Relaxed structures: bilayer MoS2

The layers stand free in vacuum.

The bilayer (2 Mo and 4 S atoms), relaxed in r2SCAN+rVV10:
6
Lattice="3.1724 0 0 -1.5862 2.7474 0 0 0 25.92" pbc="T T F"
S 1.586 0.916 8.29
Mo 0 1.832 9.846
S 1.586 0.916 11.402
S 0 1.832 14.518
Mo 1.586 0.916 16.074
S 0 1.832 17.63

One layer alone (1 Mo and 2 S atoms), relaxed in r2SCAN+rVV10:
3
Lattice="3.1724 0 0 -1.5862 2.7474 0 0 0 25.92" pbc="T T F"
S 0 1.832 14.518
Mo 1.586 0.916 16.074
S 0 1.832 17.63
